Relaxed structures from a DFT study of interstitial H near the interface of SiO2 on Si0.5Ge0.5(001) strained to Si

They can include metastable forms and reference structures, such as a clean host or a free molecule. Learned potentials proposed many of the starting structures, and made any amorphous part.

A periodic cell (Ge44H7O69Si89, charge -1), relaxed in r2SCAN:
209
Lattice="10.8886 0 0 0 10.8886 0 0.5626 0.159 30.5215" pbc="T T T"
O 2.881 8.114 0.18
O 8.369 2.641 0.254
Si 1.693 7.067 0.633
Si 3.997 9.248 0.62
Si 1.287 1.197 0.652
Si 7.27 1.501 0.725
Si 9.125 9.087 0.738
Si 9.457 3.756 0.795
Si 4.434 4.084 0.754
Si 7.497 7.325 0.772
Si 2.827 5.389 1.908
Si 2.821 10.842 1.938
Si 8.323 5.463 1.975
Ge 0.135 8.229 1.977
Ge 5.635 8.185 1.994
Ge 0.126 2.62 2.143
Ge 5.739 2.707 2.111
Si 8.273 10.799 2.107
Ge 4.201 1.322 3.368
Si 1.544 4.058 3.394
Ge 4.216 6.742 3.352
Ge 9.712 6.765 3.42
Si 1.51 9.545 3.414
Ge 9.63 1.254 3.53
Si 7.041 4.127 3.471
Si 6.891 9.534 3.498
Si 2.893 2.734 4.787
Ge 0.177 5.374 4.844
Ge 5.577 5.398 4.841
Si 2.883 8.168 4.752
Si 8.318 8.168 4.796
Si 8.344 2.744 4.853
Ge 0.158 10.801 4.909
Ge 5.529 10.859 4.884
Ge 1.552 1.363 6.225
Ge 6.97 1.375 6.236
Si 4.205 4.053 6.234
Ge 1.573 6.797 6.209
Ge 6.985 6.803 6.225
Si 4.16 9.485 6.239
Si 9.677 4.048 6.26
Si 9.629 9.469 6.259
Si 2.88 5.402 7.633
Si 8.313 5.391 7.619
Ge 0.159 8.154 7.636
Ge 5.588 8.187 7.64
Si 2.845 10.839 7.631
Si 8.3 10.847 7.631
Ge 0.172 2.727 7.668
Ge 5.597 2.751 7.655
Ge 4.19 1.342 9.015
Ge 9.658 6.754 9.028
Si 1.517 9.512 9.044
Si 6.962 9.532 9.048
Ge 9.642 1.33 9.057
Si 1.56 4.067 9.052
Si 6.993 4.079 9.054
Ge 4.212 6.785 9.058
Si 2.9 2.733 10.446
Ge 11.044 5.371 10.448
Si 2.864 8.194 10.443
Si 8.31 8.157 10.394
Ge 5.565 10.877 10.442
Si 8.316 2.74 10.462
Ge 5.614 5.4 10.469
Ge 11.031 10.828 10.473
Ge 1.568 1.345 11.848
Ge 1.549 6.77 11.836
Si 9.606 9.469 11.817
Si 4.179 9.557 11.846
Ge 6.927 1.393 11.866
Si 4.234 4.059 11.867
Si 9.671 4.054 11.873
Ge 7.014 6.802 11.864
Si 2.92 5.409 13.243
Ge 10.97 8.103 13.207
Ge 5.591 8.232 13.192
Si 8.229 10.798 13.168
Ge 11.075 2.719 13.255
Si 8.352 5.403 13.28
Si 2.876 10.874 13.311
Ge 5.581 2.784 13.368
Ge 9.609 1.244 14.499
Si 1.472 9.431 14.548
Si 1.598 4.075 14.634
Ge 4.272 6.843 14.62
Si 7.032 4.143 14.744
Si 6.92 9.529 14.657
Ge 4.19 1.379 14.806
Ge 9.651 6.766 14.755
Si 10.951 10.717 15.845
Si 8.385 2.653 15.972
Si 2.813 8.162 15.972
Ge 11.141 5.376 16.089
Ge 5.83 5.717 16.112
Si 8.273 8.229 16.062
Si 3.051 2.999 16.172
Ge 5.624 10.867 16.17
O 1.114 0.879 16.538
Si 10.11 3.586 17.242
Si 4.248 4.595 17.336
Si 9.456 9.742 17.345
Si 7.322 1.143 17.411
Si 1.839 6.572 17.398
Si 3.992 9.589 17.372
Si 0.855 1.992 17.689
O 2.342 2.652 17.664
Ge 6.951 7.189 17.761
O 3.081 5.62 17.895
O 8.428 10.914 17.891
H 3.071 10.552 18.038
O 5.018 3.933 18.604
H 9.718 3.97 18.609
O 6.795 1.962 18.715
O 1.129 7.191 18.723
O 10.018 8.94 18.657
Si 5.358 8.557 18.918
O 0.434 1.204 19.026
O 7.571 4.436 19.299
Si 6.335 3.377 19.357
O 9.608 6.397 19.429
Si 10.645 7.659 19.44
Si 8.027 5.985 19.587
O 5.97 9.861 19.725
O 4.788 7.536 20.071
Si 10.98 1.258 20.606
O 9.373 1.199 20.857
O 5.888 3.125 20.869
O 11.022 8.154 20.926
O 4.661 0.817 21.244
O 0.717 2.63 21.164
O 7.705 6.241 21.152
Si 5.677 10.45 21.223
O 0.728 10.79 21.236
O 3.298 3.021 21.471
Si 4.741 2.366 21.726
Si 4.612 7.696 21.69
O 7.069 10.994 21.804
Si 10.92 9.467 21.879
O 1.637 5 21.95
O 3.084 7.305 22.047
Si 8.634 0.354 22.052
Si 1.83 3.377 22.07
O 4.986 9.236 22.053
O 9.346 9.784 22.096
O 5.59 6.715 22.507
Si 7.066 6.066 22.642
Si 2.355 6.119 22.885
O 6.976 4.52 23.119
O 5.207 2.529 23.261
O 0.754 9.181 23.275
O 8.857 1.186 23.396
O 1.606 2.814 23.561
O 3.511 5.319 23.682
O 7.941 6.877 23.708
O 1.319 6.738 23.951
Si 6.231 3.465 24.116
H 2.036 3.219 24.323
Si 0.657 8.12 24.491
Si 8.297 1.267 24.927
O 7.233 2.514 24.929
O 10.031 7.852 24.901
O 5.375 4.33 25.191
Si 3.971 5.12 25.212
Si 8.554 7.267 25.163
H 5.633 10.108 25.21
O 7.787 10.752 25.413
O 1.448 8.721 25.74
O 9.555 1.743 25.826
O 2.788 4.182 25.822
O 7.647 8.319 25.923
O 8.747 5.869 26.011
O 4.087 6.51 25.985
Si 6.659 9.659 26.188
H 3.006 10.476 26.663
O 0.802 2.794 26.805
O 5.429 8.645 26.901
Si 2.143 9.358 27.05
Si 10.175 2.346 27.154
Si 2.079 3.675 27.176
Si 4.427 7.505 27.243
Si 8.957 5.277 27.495
O 9.341 3.692 27.563
O 3.006 8.158 27.737
O 6.925 10.403 27.701
O 3.125 2.75 27.96
O 5.514 3.947 28.079
O 1.674 4.953 28.069
O 0.995 9.939 28.052
O 10.17 6.107 28.23
O 10.263 1.198 28.322
O 7.583 5.52 28.313
O 5.04 6.527 28.403
O 5.157 1.319 28.45
Si 4.562 2.779 28.668
Si 6.051 5.331 28.749
Si 6.181 0.162 28.937
Si 10.925 10.781 29.036
Si 0.573 5.586 29.059
O 9.83 9.76 29.689
O 5.289 9.999 29.821
O 7.234 0.912 29.94
O 1.339 6.743 29.886
H 7.713 7.287 29.872
O 10.925 4.435 30.066
H 2.406 2.228 30.15
O 4.353 3.153 30.238
O 0.849 0.342 30.371
O 5.996 5.19 30.379

A periodic cell (Ge44H7O69Si89, charge -1), relaxed in r2SCAN:
209
Lattice="10.8886 0 0 0 10.8886 0 0.5626 0.159 30.5215" pbc="T T T"
O 2.84 8.113 0.157
O 8.359 2.633 0.26
Si 4.404 4.072 0.586
Si 1.673 7.021 0.568
Si 1.274 1.212 0.694
Si 7.477 7.315 0.735
Si 9.122 9.07 0.713
Si 3.88 9.292 0.664
Si 7.265 1.504 0.763
Si 9.43 3.75 0.833
Si 2.802 5.338 1.837
Ge 0.115 8.182 1.94
Ge 5.602 8.199 1.933
Si 8.284 5.465 1.983
Si 2.743 10.839 2.023
Ge 5.701 2.753 2.051
Si 8.271 10.78 2.106
Ge 0.082 2.603 2.18
Ge 4.188 6.723 3.288
Ge 4.185 1.35 3.353
Si 1.526 4.051 3.382
Ge 9.687 6.758 3.417
Si 1.445 9.503 3.438
Si 6.997 4.127 3.466
Si 6.866 9.52 3.475
Ge 9.6 1.229 3.557
Si 2.859 8.137 4.732
Si 2.874 2.738 4.787
Si 8.304 2.736 4.849
Ge 0.161 5.37 4.837
Ge 5.539 5.407 4.827
Si 8.292 8.164 4.791
Ge 0.119 10.775 4.936
Ge 5.514 10.867 4.86
Ge 1.534 1.354 6.22
Ge 6.945 1.369 6.241
Si 9.654 4.041 6.248
Si 4.18 4.059 6.236
Ge 1.554 6.788 6.211
Ge 6.96 6.798 6.219
Si 4.14 9.479 6.209
Si 9.59 9.457 6.28
Si 2.859 5.402 7.643
Si 8.295 5.387 7.614
Ge 0.142 8.148 7.642
Ge 5.567 8.193 7.631
Si 2.832 10.83 7.622
Si 8.273 10.847 7.646
Ge 0.152 2.722 7.662
Ge 5.577 2.754 7.657
Ge 4.173 1.338 9.012
Ge 9.642 6.747 9.031
Si 1.504 9.512 9.047
Ge 9.626 1.333 9.065
Si 1.539 4.063 9.056
Si 6.98 4.08 9.058
Ge 4.196 6.791 9.06
Si 6.936 9.532 9.056
Si 2.887 2.731 10.446
Si 8.296 8.158 10.393
Si 8.306 2.747 10.474
Ge 5.604 5.409 10.474
Ge 11.031 5.371 10.457
Si 2.854 8.2 10.454
Ge 11.022 10.832 10.478
Ge 5.547 10.883 10.453
Ge 1.539 6.774 11.848
Si 9.591 9.472 11.818
Ge 1.562 1.348 11.856
Ge 6.913 1.401 11.876
Si 4.224 4.061 11.868
Si 9.664 4.06 11.892
Ge 7.008 6.809 11.874
Si 4.17 9.562 11.864
Ge 10.956 8.112 13.213
Ge 5.596 8.246 13.211
Si 8.218 10.803 13.173
Ge 11.079 2.725 13.27
Si 2.919 5.411 13.252
Si 8.347 5.417 13.296
Si 2.87 10.886 13.328
Ge 5.572 2.799 13.383
Ge 9.605 1.246 14.498
Ge 4.286 6.839 14.629
Si 1.459 9.44 14.554
Si 1.607 4.078 14.655
Si 6.923 9.547 14.687
Ge 4.188 1.393 14.828
Si 7.029 4.159 14.762
Ge 9.646 6.781 14.778
Si 10.949 10.736 15.859
Si 8.391 2.66 15.969
Si 2.811 8.159 15.952
Ge 11.14 5.38 16.1
Si 8.284 8.258 16.099
Si 3.06 3.012 16.213
Ge 5.846 5.74 16.151
Ge 5.624 10.891 16.202
O 1.104 0.929 16.515
Si 10.099 3.6 17.26
Si 7.332 1.184 17.442
Si 4.27 4.61 17.381
Si 1.85 6.578 17.391
Si 3.962 9.597 17.353
Si 9.468 9.777 17.386
Si 0.845 2.002 17.707
O 2.335 2.663 17.696
Ge 6.956 7.244 17.815
O 3.089 5.635 17.91
O 8.428 10.943 17.924
H 3.024 10.555 18.001
H 9.66 4.002 18.608
O 6.858 2.06 18.729
O 5.053 3.993 18.666
O 1.141 7.222 18.7
O 10.042 8.986 18.699
Si 5.316 8.61 18.93
O 0.418 1.163 19.014
Si 6.379 3.449 19.418
O 7.587 4.543 19.421
O 9.636 6.457 19.49
Si 10.691 7.702 19.464
Si 8.049 6.091 19.687
O 5.832 9.964 19.707
O 4.795 7.58 20.098
Si 11.034 1.27 20.613
O 9.449 1.242 20.946
O 5.957 3.156 20.925
O 11.157 8.18 20.931
O 0.806 2.667 21.056
Si 5.692 10.508 21.247
O 7.77 6.421 21.257
O 0.812 10.823 21.264
O 4.717 0.892 21.409
O 3.362 3.099 21.471
Si 4.62 7.755 21.715
O 7.165 10.949 21.66
Si 4.798 2.462 21.814
O 1.649 5.055 21.855
Si 11.002 9.489 21.885
Si 1.868 3.433 22.001
O 9.417 9.749 22.026
Si 8.689 0.319 22.076
O 3.091 7.364 22.069
O 5.015 9.285 22.081
O 5.581 6.772 22.547
Si 7.083 6.203 22.727
Si 2.346 6.143 22.835
O 7.06 4.651 23.151
O 5.213 2.75 23.34
O 0.789 9.21 23.313
O 8.874 0.98 23.506
O 1.579 2.876 23.483
O 3.462 5.299 23.642
O 1.299 6.731 23.909
O 7.815 7.039 23.906
H 6.609 0.834 24.087
H 2.028 3.248 24.25
Si 6.3 3.63 24.183
Si 0.689 8.112 24.491
Si 7.875 1.149 24.846
O 10.063 7.835 24.911
O 7.334 2.77 25.037
O 5.414 4.557 25.195
Si 3.925 5.155 25.175
Si 8.656 7.172 25.289
O 7.569 10.598 25.718
O 2.808 4.15 25.812
O 1.492 8.641 25.772
O 9.252 1.485 25.881
O 3.929 6.604 25.88
O 8.865 5.699 25.953
O 5.508 8.761 26.232
O 7.956 8.102 26.414
H 2.854 10.662 26.444
O 0.772 2.618 26.591
Si 6.988 9.407 26.568
Si 4.557 7.654 26.941
Si 10.117 2.163 26.998
Si 2.201 9.459 26.97
Si 2.036 3.486 27.074
O 9.431 3.557 27.529
Si 9.014 5.11 27.454
O 3.317 8.455 27.619
O 3.122 2.55 27.835
O 5.303 4.08 27.899
O 5.382 6.767 28.034
O 1.619 4.695 28.066
O 1.109 9.896 28.087
O 6.858 9.962 28.109
O 5.401 1.375 28.222
O 7.615 5.317 28.248
O 10.187 5.989 28.206
O 10.33 1.114 28.257
Si 4.585 2.747 28.487
Si 6.04 5.382 28.549
Si 6.134 0.169 29.032
Si 0.591 5.471 29.031
Si 10.993 10.749 29.022
O 9.896 9.724 29.67
O 1.428 6.663 29.755
H 7.736 7.218 29.832
O 5.007 10.275 29.903
O 7.217 0.886 29.997
O 4.457 3.047 30.086
O 10.938 4.439 30.148
O 5.801 5.296 30.169
H 2.46 2.282 30.261
O 0.889 0.36 30.354

A periodic cell (Ge44H7O69Si89, charge -1), relaxed in r2SCAN:
209
Lattice="10.8886 0 0 0 10.8886 0 0.5626 0.159 30.5215" pbc="T T T"
O 2.847 8.167 0.126
O 8.363 2.679 0.253
Si 4.386 4.17 0.636
Si 1.667 7.097 0.574
Si 3.92 9.33 0.611
Si 1.304 1.257 0.7
Si 9.132 9.128 0.732
Si 7.265 1.557 0.763
Si 9.43 3.798 0.833
Si 7.497 7.366 0.752
Si 2.78 5.409 1.866
Ge 5.609 8.241 1.932
Si 8.302 5.511 1.995
Ge 0.128 8.249 1.959
Si 2.797 10.887 1.995
Ge 5.712 2.821 2.053
Si 8.267 10.835 2.114
Ge 0.09 2.646 2.171
Ge 4.196 6.774 3.301
Ge 4.21 1.397 3.354
Si 1.523 4.091 3.394
Ge 9.708 6.803 3.426
Si 1.485 9.562 3.43
Si 7.018 4.172 3.479
Si 6.871 9.56 3.479
Ge 9.612 1.275 3.558
Si 2.873 8.184 4.745
Si 2.882 2.772 4.788
Ge 5.549 5.445 4.833
Si 8.301 8.201 4.794
Si 8.318 2.773 4.861
Ge 0.167 5.406 4.853
Ge 0.14 10.819 4.929
Ge 5.527 10.907 4.869
Ge 1.548 1.388 6.227
Si 4.192 4.088 6.239
Ge 1.569 6.822 6.219
Ge 6.973 6.831 6.225
Si 4.157 9.517 6.223
Ge 6.962 1.399 6.252
Si 9.665 4.073 6.264
Si 9.61 9.49 6.274
Si 2.871 5.426 7.649
Si 8.301 5.414 7.625
Ge 0.149 8.175 7.648
Ge 5.581 8.22 7.641
Si 2.84 10.86 7.632
Si 8.291 10.87 7.65
Ge 0.164 2.748 7.673
Ge 5.585 2.777 7.663
Ge 4.184 1.359 9.024
Ge 9.653 6.767 9.04
Ge 9.641 1.35 9.073
Si 1.554 4.083 9.066
Si 6.988 4.099 9.066
Ge 4.211 6.809 9.066
Si 1.516 9.532 9.054
Si 6.957 9.55 9.064
Si 8.309 8.17 10.41
Si 2.897 2.748 10.461
Si 8.313 2.758 10.477
Ge 5.611 5.421 10.485
Ge 11.039 5.384 10.465
Si 2.863 8.211 10.459
Ge 11.034 10.846 10.489
Ge 5.556 10.89 10.457
Si 9.614 9.477 11.834
Ge 1.577 1.355 11.87
Ge 6.921 1.405 11.876
Si 4.233 4.074 11.887
Si 9.673 4.064 11.897
Ge 1.553 6.78 11.854
Ge 7.014 6.816 11.886
Si 4.181 9.564 11.872
Ge 10.985 8.114 13.233
Ge 5.59 8.235 13.229
Si 8.22 10.8 13.171
Ge 11.085 2.727 13.278
Si 2.922 5.422 13.274
Si 8.352 5.414 13.303
Si 2.882 10.881 13.341
Ge 5.579 2.791 13.387
Ge 9.612 1.235 14.491
Si 1.499 9.423 14.589
Si 1.612 4.077 14.669
Ge 4.278 6.842 14.672
Si 6.932 9.536 14.684
Ge 4.201 1.382 14.839
Si 7.034 4.144 14.763
Ge 9.66 6.774 14.775
Si 10.954 10.717 15.848
Si 8.405 2.649 15.963
Si 2.852 8.184 16.045
Ge 11.147 5.384 16.113
Si 8.29 8.239 16.088
Si 3.062 2.995 16.223
Ge 5.836 5.698 16.157
Ge 5.642 10.874 16.203
O 1.1 0.939 16.47
Si 10.101 3.596 17.263
Si 7.347 1.164 17.423
Si 4.256 4.585 17.41
Si 1.842 6.576 17.435
Si 9.472 9.754 17.381
Si 4.042 9.616 17.461
Si 0.838 1.982 17.687
O 2.33 2.634 17.699
Ge 6.951 7.201 17.768
O 3.062 5.599 17.921
O 8.448 10.932 17.912
H 3.09 10.598 18.052
H 9.642 3.976 18.61
O 6.829 2.037 18.682
O 5.011 3.952 18.699
O 10.027 8.934 18.685
O 1.109 7.169 18.76
O 0.391 1.092 18.954
Si 5.381 8.516 19.009
Si 6.34 3.382 19.432
O 7.539 4.487 19.438
O 9.577 6.383 19.451
Si 10.62 7.633 19.466
Si 7.986 6.041 19.656
O 4.739 7.312 19.927
O 6.085 9.616 19.962
Si 11.074 1.161 20.561
O 5.938 3.041 20.93
O 9.53 1.317 20.984
O 0.975 2.466 21.026
O 10.946 8.075 20.979
O 7.692 6.402 21.222
O 0.759 10.66 21.164
O 7.129 0.408 21.383
O 4.707 0.695 21.542
Si 4.372 7.61 21.504
Si 5.732 10.256 21.516
O 3.442 3.007 21.612
O 4.356 9.178 21.716
Si 4.853 2.254 21.84
O 2.907 6.983 21.788
Si 10.87 9.428 21.87
Si 8.587 0.406 21.96
Si 1.92 3.175 22.104
O 1.504 4.753 22.105
O 9.312 9.826 22.051
O 5.449 6.817 22.449
Si 6.932 6.234 22.655
H 6.327 9.649 22.748
Si 2.295 5.947 22.839
O 6.947 4.675 23.134
O 0.69 9.151 23.291
O 5.334 2.537 23.369
O 8.668 1.018 23.471
O 1.632 2.479 23.539
O 3.513 5.241 23.642
O 1.377 6.687 23.942
O 7.653 7.056 23.863
Si 6.276 3.589 24.139
H 1.999 2.894 24.324
Si 0.651 8.034 24.445
O 10.026 7.653 24.78
Si 8.117 1.28 24.944
O 7.341 2.707 24.987
O 5.396 4.423 25.223
Si 3.957 5.14 25.172
Si 8.541 7.256 25.192
O 7.18 10.916 25.439
O 2.799 4.214 25.845
O 4.045 6.605 25.844
O 1.341 8.603 25.783
O 9.388 1.441 25.95
O 8.61 5.856 26.037
O 7.981 8.457 26.143
O 5.452 8.878 26.199
H 2.785 10.62 26.309
Si 6.89 9.63 26.387
O 0.784 2.712 26.648
Si 4.562 7.71 26.903
Si 2.132 9.45 26.903
Si 10.171 2.251 27.094
Si 2.054 3.589 27.122
O 9.363 3.626 27.441
Si 8.942 5.199 27.476
O 3.266 8.452 27.543
O 3.112 2.637 27.89
O 5.261 4.203 27.941
O 6.919 10.21 27.916
O 5.438 6.888 28.015
O 1.091 9.969 28.042
O 1.626 4.804 28.09
O 10.17 6.042 28.165
O 10.351 1.211 28.341
O 5.393 1.493 28.258
O 7.603 5.335 28.377
Si 4.573 2.856 28.537
Si 6.016 5.49 28.602
Si 6.162 0.259 28.987
Si 0.564 5.557 29.037
Si 11.021 10.793 29.045
O 9.912 9.781 29.681
O 1.375 6.753 29.776
H 7.762 7.286 29.844
O 5.093 10.238 29.81
O 7.24 0.931 29.984
O 4.45 3.144 30.13
O 10.895 4.496 30.113
O 5.729 5.434 30.209
H 2.453 2.334 30.25
O 0.956 0.367 30.358

A periodic cell (Ge44H7O69Si89, net moment 1 μB), relaxed in r2SCAN:
209
Lattice="10.8886 0 0 0 10.8886 0 0.5626 0.159 30.5215" pbc="T T T"
O 2.843 8.171 0.128
O 8.361 2.682 0.255
Si 4.384 4.172 0.62
Si 1.665 7.098 0.561
Si 3.919 9.334 0.6
Si 1.3 1.252 0.683
Si 7.492 7.363 0.743
Si 9.127 9.128 0.719
Si 7.264 1.556 0.753
Si 9.43 3.801 0.825
Si 2.781 5.412 1.861
Ge 5.607 8.241 1.925
Ge 5.706 2.819 2.043
Si 8.299 5.512 1.993
Ge 0.122 8.25 1.951
Si 2.795 10.89 1.988
Si 8.269 10.835 2.111
Ge 0.094 2.646 2.161
Ge 4.208 1.398 3.344
Ge 4.196 6.777 3.292
Si 1.523 4.091 3.382
Ge 9.707 6.804 3.418
Si 1.483 9.561 3.416
Ge 9.615 1.278 3.546
Si 7.013 4.169 3.466
Si 6.87 9.559 3.469
Si 2.871 8.185 4.744
Si 2.88 2.773 4.786
Ge 0.167 5.406 4.847
Ge 5.549 5.448 4.828
Si 8.3 8.201 4.793
Si 8.316 2.774 4.858
Ge 0.14 10.818 4.924
Ge 5.526 10.908 4.862
Ge 1.546 1.385 6.219
Ge 6.96 1.396 6.244
Si 4.193 4.09 6.229
Ge 1.567 6.819 6.211
Ge 6.972 6.829 6.219
Si 4.157 9.519 6.214
Si 9.665 4.075 6.254
Si 9.611 9.492 6.267
Si 8.303 5.414 7.627
Ge 0.149 8.173 7.648
Ge 5.578 8.219 7.641
Si 2.842 10.86 7.635
Ge 0.161 2.747 7.672
Ge 5.583 2.778 7.663
Si 2.872 5.426 7.651
Si 8.291 10.871 7.653
Ge 4.184 1.361 9.021
Ge 9.653 6.769 9.038
Si 1.516 9.53 9.049
Ge 9.642 1.351 9.07
Si 1.554 4.081 9.059
Si 6.988 4.098 9.06
Ge 4.211 6.81 9.064
Si 6.956 9.548 9.059
Si 8.307 8.169 10.418
Si 2.896 2.748 10.47
Si 8.311 2.757 10.485
Ge 5.612 5.421 10.49
Ge 11.041 5.385 10.47
Si 2.861 8.209 10.467
Ge 11.035 10.845 10.493
Ge 5.557 10.89 10.462
Si 9.616 9.476 11.834
Ge 1.577 1.352 11.871
Ge 6.919 1.405 11.878
Si 4.234 4.074 11.887
Si 9.674 4.064 11.896
Ge 1.554 6.776 11.857
Ge 7.014 6.814 11.89
Si 4.182 9.564 11.872
Ge 10.984 8.111 13.242
Ge 5.588 8.234 13.243
Si 8.221 10.8 13.178
Ge 11.084 2.724 13.291
Si 2.925 5.42 13.286
Si 8.354 5.413 13.315
Ge 5.579 2.79 13.398
Si 2.884 10.881 13.353
Ge 9.608 1.236 14.498
Si 1.501 9.421 14.593
Si 1.613 4.074 14.676
Ge 4.276 6.841 14.681
Si 6.934 9.537 14.69
Ge 4.2 1.381 14.845
Si 7.034 4.143 14.77
Ge 9.661 6.773 14.783
Si 10.954 10.717 15.857
Si 8.407 2.649 15.979
Ge 11.149 5.381 16.127
Si 2.849 8.184 16.058
Si 8.291 8.239 16.101
Si 3.064 2.994 16.241
Ge 5.838 5.7 16.17
Ge 5.644 10.873 16.214
O 1.098 0.948 16.462
Si 10.102 3.596 17.277
Si 7.347 1.163 17.439
Si 4.259 4.585 17.427
Si 9.476 9.755 17.396
Si 1.843 6.577 17.452
Si 4.044 9.614 17.468
Si 0.838 1.975 17.697
O 2.33 2.628 17.709
Ge 6.958 7.196 17.777
O 3.064 5.599 17.928
O 8.45 10.931 17.918
H 3.094 10.598 18.06
H 9.647 3.978 18.624
O 6.826 2.036 18.691
O 5.016 3.952 18.709
O 10.031 8.932 18.692
O 1.11 7.17 18.771
O 0.382 1.072 18.947
Si 5.386 8.514 19.018
Si 6.343 3.382 19.448
O 7.545 4.484 19.435
O 9.579 6.383 19.456
Si 10.622 7.634 19.483
Si 7.992 6.036 19.669
O 4.745 7.308 19.928
O 6.091 9.623 19.952
Si 11.079 1.16 20.561
O 5.944 3.047 20.944
O 9.537 1.325 20.988
O 0.99 2.471 20.989
O 10.947 8.078 20.991
O 7.69 6.399 21.227
O 0.766 10.663 21.168
O 7.137 0.408 21.373
O 4.714 0.699 21.538
Si 4.374 7.612 21.507
Si 5.739 10.262 21.515
O 3.446 3.01 21.615
O 4.363 9.182 21.703
Si 4.855 2.256 21.849
O 2.907 6.989 21.785
Si 10.875 9.435 21.882
Si 8.591 0.413 21.963
Si 1.918 3.178 22.088
O 1.507 4.757 22.089
O 9.319 9.835 22.058
O 5.449 6.821 22.452
Si 6.93 6.234 22.664
H 6.333 9.652 22.745
Si 2.294 5.949 22.833
O 6.944 4.676 23.142
O 0.696 9.156 23.301
O 5.335 2.534 23.378
O 8.661 1.03 23.47
O 1.605 2.472 23.512
O 3.512 5.244 23.635
O 1.373 6.685 23.935
O 7.656 7.061 23.863
Si 6.274 3.59 24.148
H 1.959 2.877 24.308
Si 0.654 8.031 24.448
O 10.028 7.655 24.784
Si 8.113 1.283 24.946
O 7.338 2.711 24.999
O 5.39 4.426 25.227
Si 3.952 5.144 25.168
Si 8.543 7.257 25.192
O 7.178 10.916 25.438
O 2.791 4.219 25.838
O 4.04 6.607 25.843
O 1.346 8.593 25.788
O 9.385 1.438 25.953
O 8.609 5.854 26.034
O 7.982 8.455 26.145
O 5.452 8.878 26.194
H 2.782 10.621 26.307
Si 6.89 9.629 26.38
O 0.783 2.708 26.642
Si 4.562 7.712 26.898
Si 2.135 9.448 26.902
Si 10.171 2.25 27.091
Si 2.053 3.586 27.112
O 9.366 3.625 27.445
Si 8.942 5.198 27.47
O 3.272 8.457 27.549
O 3.114 2.634 27.878
O 5.264 4.204 27.94
O 6.92 10.207 27.913
O 5.44 6.891 28.013
O 1.095 9.966 28.046
O 1.628 4.794 28.093
O 10.17 6.044 28.161
O 10.353 1.214 28.344
O 5.398 1.497 28.258
O 7.607 5.337 28.378
Si 4.572 2.857 28.526
Si 6.019 5.493 28.593
Si 6.164 0.259 28.976
Si 0.565 5.557 29.026
Si 11.018 10.791 29.038
O 9.905 9.777 29.672
O 1.377 6.753 29.768
H 7.759 7.278 29.837
O 5.093 10.243 29.806
O 7.242 0.923 29.982
O 4.439 3.146 30.124
O 10.896 4.506 30.115
H 2.444 2.322 30.225
O 5.731 5.436 30.205
O 0.94 0.355 30.367
